Relaxed crystal structures

NdB4 (P4/mbm), relaxed in r2SCAN+rVV10:
{"group": "P4/mbm", "cell": {"a": 7.229, "c": 4.113}, "sites": [["Nd", "4g", 0.1825, 0.6825, 0], ["B", "4e", 0, 0, 0.205], ["B", "4h", 0.4117, 0.9117, 0.5], ["B", "8j", 0.0389, 0.1739, 0.5]]}

NdCo4B4 (P42/n), relaxed in r2SCAN+rVV10:
{"group": "P4_2/n", "origin": 2, "cell": {"a": 7.005, "c": 3.758}, "sites": [["Nd", "2b", 0.25, 0.25, 0.75], ["Co", "8g", 0.6077, 0.1346, 0.1442], ["B", "8g", 0.5889, 0.0462, 0.6473]]}

NdIr4B4 (P42/n), relaxed in r2SCAN+rVV10:
{"group": "P4_2/n", "origin": 2, "cell": {"a": 7.645, "c": 3.957}, "sites": [["Nd", "2b", 0.25, 0.25, 0.75], ["Ir", "8g", 0.5908, 0.1407, 0.1413], ["B", "8g", 0.5921, 0.0287, 0.6426]]}

NdOs4B4 (P42/n), relaxed in r2SCAN+rVV10:
{"group": "P4_2/n", "origin": 2, "cell": {"a": 7.574, "c": 3.983}, "sites": [["Nd", "2b", 0.25, 0.25, 0.75], ["Os", "8g", 0.6045, 0.1437, 0.1385], ["B", "8g", 0.5858, 0.0311, 0.6401]]}

NdOs2Ir2B4 (P-4), relaxed in r2SCAN+rVV10:
{"group": "P-4", "cell": {"a": 7.617, "c": 3.952}, "sites": [["Nd", "1b", 0, 0, 0.5], ["Nd", "1c", 0.5, 0.5, 0], ["Os", "4h", 0.3518, 0.8916, 0.8886], ["Ir", "4h", 0.1541, 0.6072, 0.6099], ["B", "4h", 0.3343, 0.7839, 0.3877], ["B", "4h", 0.1564, 0.7251, 0.1071]]}

NdRu2Rh2B4 (P-4), relaxed in r2SCAN+rVV10:
{"group": "P-4", "cell": {"a": 7.517, "c": 3.969}, "sites": [["Nd", "1b", 0, 0, 0.5], ["Nd", "1c", 0.5, 0.5, 0], ["Ru", "4h", 0.3529, 0.8896, 0.8901], ["Rh", "4h", 0.1518, 0.6087, 0.6084], ["B", "4h", 0.3329, 0.7902, 0.3888], ["B", "4h", 0.1591, 0.7164, 0.106]]}

NdRu2Rh2B4 (P-4), relaxed in PBEsol:
{"group": "P-4", "cell": {"a": 7.47, "c": 3.978}, "sites": [["Nd", "1b", 0, 0, 0.5], ["Nd", "1c", 0.5, 0.5, 0], ["Ru", "4h", 0.3546, 0.8883, 0.8899], ["Rh", "4h", 0.1498, 0.6101, 0.6092], ["B", "4h", 0.3324, 0.7924, 0.3888], ["B", "4h", 0.16, 0.7141, 0.1072]]}

NdRu2Ir2B4 (P-4), relaxed in r2SCAN+rVV10:
{"group": "P-4", "cell": {"a": 7.572, "c": 3.954}, "sites": [["Nd", "1b", 0, 0, 0.5], ["Nd", "1c", 0.5, 0.5, 0], ["Ru", "4h", 0.3512, 0.8906, 0.8906], ["Ir", "4h", 0.1524, 0.6082, 0.6098], ["B", "4h", 0.3367, 0.7835, 0.3889], ["B", "4h", 0.1599, 0.718, 0.1073]]}

NdCo2Ru2B4 (P-4), relaxed in r2SCAN+rVV10:
{"group": "P-4", "cell": {"a": 7.279, "c": 3.894}, "sites": [["Nd", "1b", 0, 0, 0.5], ["Nd", "1c", 0.5, 0.5, 0], ["Ru", "4h", 0.3607, 0.8816, 0.89], ["Co", "4h", 0.1449, 0.6069, 0.6074], ["B", "4h", 0.3298, 0.7835, 0.3952], ["B", "4h", 0.1598, 0.6958, 0.1091]]}

NdRu2Ir2B4 (P42), relaxed in r2SCAN+rVV10:
{"group": "P4_2", "cell": {"a": 7.541, "c": 3.984}, "sites": [["Nd", "2c", 0, 0.5, 0.25], ["Ru", "4d", 0.1423, 0.1107, 0.1173], ["Ir", "4d", 0.6562, 0.609, 0.8376], ["B", "4d", 0.1615, 0.2086, 0.6149], ["B", "4d", 0.6633, 0.7218, 0.3334]]}

NdRu2Ir2B4 (I41cd), relaxed in r2SCAN+rVV10:
{"group": "I4_1cd", "cell": {"a": 7.551, "c": 15.025}, "sites": [["Nd", "8a", 0, 0, 0.25], ["Ru", "16b", 0.1128, 0.8559, 0.0607], ["Ir", "16b", 0.852, 0.8857, 0.9355], ["B", "16b", 0.8339, 0.8545, 0.0802], ["B", "16b", 0.8513, 0.1696, 0.9178]]}
